Relaxed surfaces of STe2Cu2K4 (C2/c)

Miller indices refer to the conventional cell with roughly a = 15.0 Å, b = 9.3 Å, c = 9.6 Å, beta = 109.8°. A slab's termination, or an adsorbate's site, needn't be the most stable one. Unless it was free, the lattice is the bulk crystal's, which may come from another functional.

A (101) slab (16 Cu, 32 K, 8 S and 16 Te atoms), relaxed in r2SCAN:
72
Lattice="9.2738 0 0 0 20.4046 0 0 0 27.365" pbc="T T F"
K 8.934 4.613 7.303
K 4.977 14.815 7.303
Te 8.152 7.774 8.049
Te 5.759 17.976 8.049
K 4.808 0.885 8.218
Cu 6.054 6.531 8.159
K 9.102 11.088 8.218
Cu 7.856 16.733 8.159
S 4.184 5.523 8.476
S 0.453 15.725 8.476
Cu 5.786 4.149 8.832
Cu 8.125 14.352 8.832
K 5.357 9.517 9.158
K 8.553 19.719 9.158
Te 7.469 2.576 9.605
Te 6.442 12.779 9.605
K 1.89 7.424 9.791
K 2.746 17.626 9.791
Te 3.093 0.64 11.131
Te 1.544 10.842 11.131
K 7.419 6.234 11.374
K 6.492 16.437 11.374
K 4.153 4.02 11.495
K 0.484 14.222 11.495
Cu 3.547 9.669 11.809
Cu 1.09 19.872 11.809
K 0.547 2.78 12.13
K 4.09 12.982 12.13
S 5.319 8.523 12.198
S 8.592 18.725 12.198
Cu 3.59 7.277 12.525
Cu 1.047 17.48 12.525
K 6.386 0.691 12.743
K 7.525 10.894 12.743
Te 1.608 5.974 13.042
Te 3.028 16.176 13.042
Te 6.245 4.229 14.323
Te 7.665 14.431 14.323
K 1.749 9.511 14.622
K 2.888 19.713 14.622
Cu 8.227 2.925 14.84
Cu 5.684 13.127 14.84
S 0.682 1.679 15.167
K 5.184 7.422 15.235
S 3.955 11.882 15.167
K 8.727 17.625 15.235
Cu 8.184 0.533 15.556
Cu 5.727 10.735 15.556
K 8.79 6.183 15.87
K 5.121 16.385 15.87
K 2.782 3.968 15.991
K 1.855 14.17 15.991
Te 7.73 9.562 16.234
Te 6.181 19.765 16.234
K 6.527 2.779 17.574
K 7.383 12.981 17.574
Te 2.832 7.626 17.76
Te 1.805 17.828 17.76
K 0.721 0.686 18.207
K 3.916 10.888 18.207
Cu 1.149 6.053 18.533
Cu 3.488 16.255 18.533
S 8.821 4.679 18.889
S 5.089 14.881 18.889
K 0.171 9.317 19.147
K 4.466 19.519 19.147
Cu 1.418 3.672 19.206
Cu 3.219 13.874 19.206
Te 3.515 2.428 19.316
Te 1.122 12.631 19.316
K 4.297 5.59 20.062
K 0.34 15.792 20.062
